Relaxed structures: amorphous Si62Al22Ca16 oxynitride with 34% N

A learned potential made each cell by melting and quenching, and DFT then relaxed it at 0 K.

A cell of the glass, with its volume free (Al9Ca7N21O41Si26), relaxed in r2SCAN+rVV10:
104
Lattice="10.854 0 0 0 10.854 0 0 0 10.854" pbc="T T T"
O 10.442 1.419 0.139
O 7.176 9.429 0.175
Si 6.885 4.501 0.32
Si 9.609 6.364 0.344
N 8.521 4.945 0.437
O 5.974 6.001 0.404
O 3.194 2.868 0.514
O 1.337 10.282 0.504
N 5.16 0.588 0.581
Si 8.669 9.365 0.808
N 0.118 5.486 1.023
N 9.087 7.765 1.114
Al 1.872 6.112 1.481
N 4.758 8.825 1.461
Si 4.287 10.415 1.57
Si 9.839 1.237 1.722
N 6.208 4.011 1.809
N 3.582 5.208 1.81
Si 5.23 5.425 1.781
Al 9.592 4.459 1.892
N 8.748 10.76 1.93
Si 3.121 3.522 1.99
O 9.414 2.73 2.155
Al 1.341 10.438 2.353
N 3.072 0.132 2.57
O 0.289 0.964 2.646
O 1.661 3.668 2.677
O 5.847 6.549 3.008
Si 5.479 8.521 2.96
N 4.136 2.665 3.115
Ca 8.281 7.112 3.111
Al 5.987 2.873 3.239
N 1.899 6.921 3.157
O 6.845 1.336 3.332
O 9.32 5.139 3.445
N 6.95 9.223 3.449
Si 7.704 10.803 3.375
O 0.679 9.283 3.46
Si 3.523 1.251 3.789
Ca 0.009 2.876 4.039
N 4.277 8.495 4.137
Si 0.777 7.833 4.156
Si 3.145 7.274 4.293
O 5.929 4.164 4.48
Si 5.767 5.739 4.61
O 10.114 7.329 4.578
O 2.261 1.866 4.715
Ca 2.758 4.27 4.715
O 8.653 0.012 4.757
O 4.464 0.478 4.834
O 4.135 6.02 4.877
Al 9.883 5.511 5.102
O 0.68 4.905 5.325
Al 4.446 9.721 5.448
N 1.957 7.667 5.503
O 9.219 3.84 5.618
N 6.951 6.449 5.553
Ca 8.05 8.753 5.859
Al 9.644 0.595 6.108
O 0.246 1.571 6.054
Si 1.794 1.929 6.295
O 5.782 9.034 6.388
O 10.48 9.951 6.519
O 1.93 3.423 6.864
O 9.993 6.125 6.949
O 3.328 9.526 6.851
Si 2.495 8.158 7.01
O 2.958 1.142 7.115
Si 8.855 3.357 7.119
Al 0.615 4.667 7.111
Si 6.964 5.863 7.134
N 8.607 1.668 7.256
N 5.749 0.777 7.361
O 4.803 3.273 7.483
N 7.455 4.251 7.582
Si 4.399 1.723 7.722
Si 5.914 9.918 7.716
O 7.598 10.094 7.73
Si 7.379 0.871 8.023
O 10.214 3.704 8.01
O 7.751 6.981 8.031
Si 0.011 9.399 7.967
O 5.579 5.683 8.082
O 3.305 7.1 8.056
Si 9.365 6.934 8.205
N 1.31 8.332 8.26
O 9.564 8.522 8.272
Si 5.933 4.066 8.381
O 1.34 5.428 8.574
O 0.507 10.752 8.866
Si 1.942 6.848 9.045
Ca 2.934 10.393 9.144
N 5.249 9.604 9.223
O 3.981 1.55 9.269
O 9.945 6.378 9.584
O 7.143 0.857 9.657
Ca 4.937 7.383 9.873
N 5.999 3.562 9.993
Ca 0.204 3.898 10.069
Si 6.187 10.527 10.371
O 9.682 9.858 10.481
Si 0.095 10.802 10.456
O 2.351 6.9 10.608
Al 4.711 2.293 10.691

A cell of the glass, with its volume free (Al9Ca6N21O40Si26), relaxed in r2SCAN+rVV10:
102
Lattice="10.7033 0 0 0 10.7033 0 0 0 10.7033" pbc="T T T"
O 0.213 2.057 0.028
O 2.32 0.447 0.116
O 5.753 4.279 0.391
N 6.838 8.492 0.46
Al 1.875 2.165 0.645
O 4.289 8.291 0.741
O 8.015 1.473 0.844
O 1.888 3.816 1.136
Si 2.539 5.234 1.107
N 9.692 7.995 1.133
N 1.443 6.492 1.305
N 5.098 0.221 1.358
Ca 0.619 10.284 1.373
N 9.193 5.338 1.549
Si 5.634 9.246 1.521
Si 8.052 8.343 1.739
Si 10.495 6.466 1.852
Si 5.292 4.281 1.958
O 3.921 5.234 2.154
Si 8.13 0.572 2.255
O 1.541 1.494 2.26
O 4.902 2.763 2.412
N 7.395 9.765 2.404
Si 5.452 1.261 2.65
O 6.565 4.851 2.75
N 9.7 0.481 2.772
Si 8.055 5.542 2.806
O 7.738 7.162 2.85
O 5.067 8.647 3.023
O 7.028 1.512 3.128
Ca 2.838 7.158 3.256
Si 1.279 2.352 3.589
O 0.208 3.588 3.626
N 0.094 6.426 3.587
O 2.729 2.932 3.979
O 4.927 0.471 4.062
O 8.666 4.927 4.226
N 2.794 9.446 4.177
Si 4.452 9.544 4.222
Si 10.245 0.225 4.304
Si 10.301 4.922 4.251
N 0.831 1.257 4.816
N 10.695 9.266 4.851
O 2.991 5.634 5.146
Al 0.063 7.311 5.175
Al 3.193 3.929 5.277
Ca 7.037 0.911 5.352
Si 1.715 9.302 5.471
Ca 3.234 1.197 5.618
N 9.24 0.428 5.71
O 4.671 3.171 5.676
O 5.09 9.116 5.69
O 0.138 5.227 5.837
O 7.595 9.265 5.783
N 1.644 7.707 6.033
Si 9.255 9.358 6.02
O 9.319 7.52 6.151
Al 10.634 1.44 6.432
O 1.974 3.332 6.491
Si 2.647 6.495 6.496
Si 6.35 8.575 6.61
O 7.355 2.861 6.727
O 10.001 3.128 6.719
O 2.059 10.32 6.679
N 6.623 6.914 6.911
O 5.38 1.145 7.11
Al 5.626 3.036 7.083
Si 0.793 4.268 7.104
O 4.05 6.751 7.201
Al 8.394 6.729 7.442
Si 8.585 3.461 7.556
O 9.779 9.378 7.56
O 1.785 5.618 7.666
O 8.589 5.038 7.855
Si 5.414 6.121 7.863
N 5.333 4.431 8.236
N 6.378 9.368 8.191
N 0.155 1.067 8.262
Si 5.66 0.199 8.422
O 0.539 3.833 8.708
Si 9.977 10.41 8.745
Ca 2.187 9.936 8.845
N 8.763 2.757 9.166
N 8.376 7.514 9.195
O 4.278 10.644 9.193
Si 10.525 2.452 9.26
O 6.405 1.316 9.41
Al 1.759 6.33 9.413
N 5.527 6.974 9.379
O 2.743 7.827 9.365
O 8.599 0.053 9.483
O 0.084 6.709 9.525
Si 6.798 8.161 9.5
O 10.689 9.366 9.832
Al 4.479 4.087 9.856
Si 7.926 1.446 9.959
Si 9.826 7.87 10.085
Si 4.058 7.259 10.209
O 3.68 2.55 10.333
Ca 7.959 5.006 10.295
N 3.323 5.577 10.282
Al 4.032 0.826 10.688

A cell of the glass, with its volume free (Al9Ca7N21O41Si26), relaxed in r2SCAN+rVV10:
104
Lattice="11.1063 0 0 0 11.1063 0 0 0 11.1063" pbc="T T T"
O 8.352 4.847 0.09
Si 7.513 6.274 0.259
Ca 10.202 9.861 0.317
O 5.039 3.156 0.372
Si 5.773 1.62 0.51
Al 8.978 1.708 0.506
Al 2.212 9.146 0.537
N 5.924 5.977 0.57
O 3.699 10.203 0.672
O 7.879 9.551 0.848
O 7.251 2.01 0.91
O 10.569 0.955 1.074
O 0.131 7.212 1.081
Al 5.705 4.48 1.47
O 8.383 6.999 1.48
Ca 10.463 4.848 1.586
O 4.282 7.587 1.657
O 4.869 1.14 1.825
Si 8.035 8.508 2.03
Si 3.903 10.986 2.144
O 0.768 3.097 2.31
N 1.53 9.123 2.288
Si 10.8 1.893 2.405
N 9.245 2.64 2.38
Si 0.982 7.534 2.391
Ca 2.938 2.813 2.481
O 4.247 4.865 2.517
O 2.058 6.268 2.477
Si 3.628 6.354 2.648
O 2.532 0.533 2.678
O 6.844 4.168 2.755
O 9.376 9.078 2.91
Si 5.077 8.352 3.012
N 6.774 8.316 3.208
Si 7.903 3.045 3.319
N 4.474 9.923 3.345
Al 1.273 10.567 3.496
O 0.034 0.774 3.583
O 0.013 7.085 3.614
N 4.259 7.147 3.977
N 6.956 1.855 4.19
Si 10.175 8.266 4.178
O 4.282 2.763 4.391
Ca 9.195 0.028 4.558
Ca 5.44 4.798 4.691
O 8.491 3.682 4.813
O 8.93 7.434 4.771
Si 7.421 8.057 4.827
N 0.014 9.474 4.922
Si 5.441 1.914 5.101
Si 4.177 10.318 5.064
O 2.425 10.394 5.084
O 6.572 6.793 5.431
Si 3.693 7.467 5.538
O 2.089 7.782 5.649
Si 7.742 2.493 5.687
N 5.186 0.364 5.774
N 7.603 9.463 5.77
O 4.383 8.93 5.865
Si 1.377 9.256 5.907
N 8.423 1.19 6.434
N 6.194 2.952 6.417
N 4.206 6.329 6.611
Al 6.98 11.076 6.67
Si 5.833 6.632 6.935
Si 7.77 8.905 7.428
O 6.508 5.296 7.535
O 1.453 9.426 7.498
O 9.028 7.871 7.669
N 6.344 8.005 7.731
Si 6.176 3.77 7.952
Ca 2.869 7.552 8.318
N 7.613 10.338 8.306
Ca 9.483 1.037 8.513
O 0.756 3.583 8.521
N 0.762 0.889 8.641
O 4.833 3.655 8.847
N 9.626 5.274 8.837
O 1.109 6.305 8.753
O 7.466 3.42 8.917
Al 1.665 10.481 8.945
Si 9.188 6.992 9.046
Si 0.225 4.984 9.121
Si 1.462 2.25 9.175
O 3.423 10.157 9.185
O 4.769 6.923 9.387
Si 6.148 7.808 9.395
Si 8.713 4.109 9.747
N 7.664 7.086 9.879
O 10.324 7.727 9.936
N 2.739 2.431 10.173
Si 3.899 3.599 10.199
Si 4.63 10.333 10.242
Al 7.228 10.466 10.204
O 9.55 2.828 10.272
N 5.806 9.15 10.31
N 5.653 0.567 10.358
O 8.713 0.307 10.506
Al 0.745 6.919 10.536
O 1.111 9.749 10.457
O 0.395 5.114 10.747
O 3.455 5.012 10.822
O 2.524 7.542 10.859
Al 4.242 6.569 11.002

A cell of the glass, with its volume free (Al9Ca7N21O41Si26), relaxed in r2SCAN+rVV10:
104
Lattice="11.0038 0 0 0 11.0038 0 0 0 11.0038" pbc="T T T"
N 2.77 6.48 0.068
N 2.997 0.904 0.308
O 7.473 1.264 0.318
O 3.181 3.847 0.269
Al 3.771 7.943 0.285
Al 2.078 2.507 0.433
Si 0.057 4.556 0.752
Si 9.241 9.981 0.811
Si 6.61 10.985 0.76
Ca 9.564 1.937 0.946
O 7.639 9.714 0.88
O 9.816 8.474 1.024
Si 2.817 5.185 1.129
O 9.639 4.159 1.418
O 6.675 4.362 1.61
O 1.565 9.924 1.699
Si 2.279 0.395 1.808
O 1.31 4.919 1.776
O 8.576 6.493 1.826
O 3.988 8.207 1.984
O 5.858 0.122 2.142
N 1.449 1.878 2.122
O 4.092 5.245 2.148
O 9.695 10.898 2.053
Al 8.234 4.83 2.285
O 4.568 2.412 2.532
Si 9.444 7.699 2.457
Al 5.287 3.964 2.65
Al 2.818 9.214 2.725
Si 4.786 0.908 3.067
O 10.877 7.414 3.114
N 3.364 10.958 3.107
O 9.192 2.049 3.389
O 8.51 8.541 3.481
Al 9.781 0.415 3.741
Si 1.14 2.085 3.773
Ca 4.335 6.688 3.869
N 8.41 4.573 4.109
O 2.259 8.243 4.097
O 0.457 0.675 4.231
N 0.206 3.489 4.3
O 5.617 4.467 4.284
O 5.564 1.056 4.48
Si 9.42 3.236 4.517
Si 0.733 7.658 4.502
O 2.849 4.516 4.551
N 6.595 6.819 4.596
Si 7.381 8.264 4.662
O 2.479 1.996 4.841
O 6.403 9.554 4.786
Si 6.977 5.193 4.861
Si 1.204 4.688 4.993
N 0.795 6.208 5.331
N 9.15 10.82 5.334
Ca 1.977 10.463 5.434
N 0.137 8.82 5.547
Si 3.163 3.264 5.609
Si 5.944 10.936 5.57
O 8.351 8.33 6.042
N 9.085 2.546 6.056
Si 9.718 9.449 6.108
O 4.397 10.473 6.09
Si 8.495 0.914 6.456
O 1.755 3.862 6.483
O 6.978 4.753 6.483
N 6.883 0.547 6.801
N 4.317 3.021 6.761
Ca 0.02 7.011 7.338
O 2.682 9.3 7.577
Si 4.114 10.11 7.63
Al 5.764 3.874 7.669
Si 9.41 2.787 7.754
N 9.644 9.405 7.83
Al 8.283 8.19 7.883
Si 7.775 5.186 8.035
N 9.303 1.074 8.078
O 10.855 3.412 8.106
Si 1.372 3.852 8.114
N 8.814 6.472 8.165
O 5.237 9.103 8.214
Si 3.946 2.252 8.331
N 8.165 3.613 8.53
N 3.89 0.51 8.581
O 1.479 5.39 8.563
O 6.239 5.396 8.655
O 2.411 2.79 8.75
Si 10.191 10.743 8.787
N 0.843 10.797 8.86
Si 1.736 9.442 8.978
Ca 6.997 1.396 9.104
N 5.239 2.895 9.154
O 1.05 7.976 9.197
O 7.466 8.611 9.376
Si 5.922 8.938 9.702
Al 1.37 6.442 9.972
O 3.062 9.423 10.159
Si 3.861 10.98 10.244
O 9.655 10.659 10.41
O 5.319 7.697 10.527
N 5.519 10.451 10.515
Ca 5.343 4.659 10.607
Ca 8.822 6.916 10.553
O 10.885 5.856 10.777
O 0.491 3.208 10.934

A cell of the glass, with its volume free (Al10Ca6N20O39Si24), relaxed in r2SCAN+rVV10:
99
Lattice="10.6635 0 0 0 10.6635 0 0 0 10.6635" pbc="T T T"
N 5.809 8.306 0.013
O 10.286 6.49 0.178
Si 2.419 3.868 0.748
Ca 5.311 2.144 0.77
Si 7.076 7.45 0.812
Si 1.397 9.236 0.965
Si 1.114 1.34 1.271
O 7.639 1.888 1.258
Ca 7.977 4.403 1.339
O 8.151 8.569 1.359
Si 3.251 6.647 1.546
O 10.472 9.161 1.511
O 10.102 1.234 1.566
O 2.209 7.932 1.65
N 2.016 10.635 1.67
N 3.168 4.998 1.818
N 1.607 2.845 1.948
N 6.768 6.324 1.951
Si 8.673 1.359 2.36
Si 9.201 9.115 2.532
O 4.343 7.246 2.684
O 4.597 2.443 2.937
Al 3.918 4.064 3.186
Si 5.742 6.461 3.245
N 8.429 10.531 3.205
Ca 3.205 9.219 3.411
O 8.664 2.551 3.521
Si 1.091 3.345 3.464
O 10.619 4.505 3.524
O 5.254 4.99 3.776
O 9.672 8.179 3.797
O 1.473 7.025 4.109
O 2.435 4.121 4.214
Si 4.657 1.719 4.396
N 0.543 1.977 4.358
O 1.174 9.534 4.503
O 6.254 7.129 4.623
N 5.902 0.501 4.698
Si 0.413 8.097 4.709
Si 7.611 0.034 4.807
N 3.361 0.623 4.821
Si 9.593 2.294 4.871
Al 1.497 0.561 5.021
Al 2.287 5.746 4.972
Al 9.998 5.063 5.053
O 8.613 5.991 5.107
O 4.511 2.996 5.452
Al 7.758 7.426 5.486
N 8.69 1.114 5.732
N 7.721 9.281 5.707
O 3.631 6.4 5.843
O 9.774 3.544 5.93
O 4.318 8.962 5.911
Si 4.597 10.55 5.874
O 0.919 5.283 6.013
Ca 5.502 5.098 6.071
N 0.129 7.742 6.393
O 0.484 0.29 6.511
Al 3.331 7.867 6.936
Si 9.669 0.781 7.11
Al 3.876 2.547 7.131
N 4.729 0.872 7.22
Si 0.768 6.342 7.341
Al 0.404 9.323 7.267
Si 7.938 9.135 7.373
O 2.171 9.323 7.419
Al 0.385 3.51 7.5
N 7.794 7.461 7.469
N 2.114 2.735 7.802
O 5.095 3.608 7.941
O 2.2 6.828 7.889
O 10 2.088 7.988
N 9.354 9.959 7.98
O 7.336 4.86 8.097
Al 6.067 0.963 8.348
N 10.616 5.21 8.308
O 6.726 9.854 8.352
Si 7.192 6.403 8.592
O 7.2 2.22 8.654
O 5.509 6.482 8.652
Si 6.441 3.686 8.862
N 4.124 8.77 8.893
Si 2.565 9.624 9.006
O 2.91 0.5 9.204
Si 2.322 2.026 9.393
Si 5.549 9.553 9.577
Si 4.666 7.36 9.73
N 1.295 9.076 9.941
O 5.536 0.423 10.009
Ca 9.201 1.914 10.072
Si 10.562 5.141 10.053
O 7.748 6.748 10.101
Ca 9.713 8.321 10.094
O 0.915 1.664 10.286
O 6.329 3.95 10.427
N 3.338 2.813 10.486
O 9.476 3.997 10.472
O 1.38 4.628 10.464
O 3.629 6.621 10.627

A cell of the glass, with its volume free (Al8Ca7N20O39Si25), relaxed in r2SCAN+rVV10:
99
Lattice="10.8511 0 0 0 10.8511 0 0 0 10.8511" pbc="T T T"
O 6.236 1.126 0.133
Si 1.874 5.705 0.196
Si 7.73 9.095 0.285
O 10.848 2.758 0.411
N 2.698 0.985 0.706
Al 2.007 2.664 0.691
Si 6.865 6.342 0.89
O 0.091 10.701 0.95
N 8.537 6.136 1.135
N 6.546 8.035 1.071
Si 9.429 0.402 1.164
N 8.149 10.193 1.535
O 2.101 6.474 1.584
O 5.862 5.372 1.68
N 4.918 10.442 1.721
Al 6.225 0.876 1.984
Si 10.621 2.797 2.126
Si 5.418 8.881 2.142
N 9.523 1.549 2.516
N 1.441 2.888 2.51
O 9.969 4.202 2.499
Si 9.387 5.673 2.48
O 3.609 4.458 2.554
O 10.508 6.92 2.617
N 5.646 2.647 2.662
Si 5.21 4.302 2.684
O 4.257 7.929 2.708
Ca 2.764 0.322 2.825
Si 1.268 6.778 2.916
Ca 8.523 8.364 2.968
Si 2.268 4.093 3.41
O 6.397 8.977 3.568
O 1.765 8.084 3.689
O 1.377 5.405 3.761
N 8.475 5.885 3.877
N 6.664 0.703 3.961
Al 8.512 1.433 4.08
O 5.784 4.848 4.146
Al 3.487 8.211 4.238
Si 6.119 2.335 4.295
N 7.658 3.089 4.741
Si 7.336 4.819 4.674
Si 5.982 10.104 4.702
O 2.81 3.73 4.862
N 4.28 9.843 5.005
O 2.835 1.22 5.154
O 9.064 8.262 5.21
Si 8.956 6.595 5.42
O 9.077 0.529 5.464
O 5.052 2.457 5.526
O 3.401 7.07 5.505
O 1.637 9.81 5.653
Si 3.428 2.625 5.817
Si 2.969 10.597 5.846
N 7.533 5.859 6.041
O 10.314 6.082 6.068
O 6.831 9.771 6.067
Al 8.633 9.807 6.096
Ca 0.902 7.838 6.188
Ca 8.434 2.392 7.055
Si 3.61 6.76 7.071
N 2.967 2.878 7.37
O 3.186 0.101 7.542
O 2.551 5.642 7.531
Si 6.748 6.128 7.495
N 5.151 6.467 7.617
O 9.27 9.484 7.671
N 3.056 8.238 7.888
Ca 0.327 5.034 7.96
Ca 5.674 8.934 7.968
O 7.521 7.545 8.077
O 7.004 4.554 8.165
O 7.16 1.413 8.402
Si 2.887 1.677 8.475
O 0.443 7.28 8.478
O 10.015 3.015 8.603
Si 3.094 9.708 8.738
Ca 4.12 4.425 8.811
Si 8.464 8.744 8.837
O 9.116 5.657 9.144
Si 1.805 7.804 9.105
O 1.504 1.261 9.205
O 4.115 1.879 9.509
Si 7.814 4.815 9.564
N 7.26 9.818 9.61
O 4.422 10.066 9.576
N 1.772 9.4 9.728
Si 7.369 0.716 9.805
O 2.615 6.685 10.001
Si 9.582 2.611 10.091
O 6.651 5.772 10.223
N 9.059 8.271 10.349
N 8.947 1.088 10.481
O 8.286 3.585 10.49
Al 9.694 6.588 10.523
Al 1.359 0.088 10.607
Al 4.406 0.556 10.831
O 2.496 4.205 10.792
O 0.296 5.669 10.785
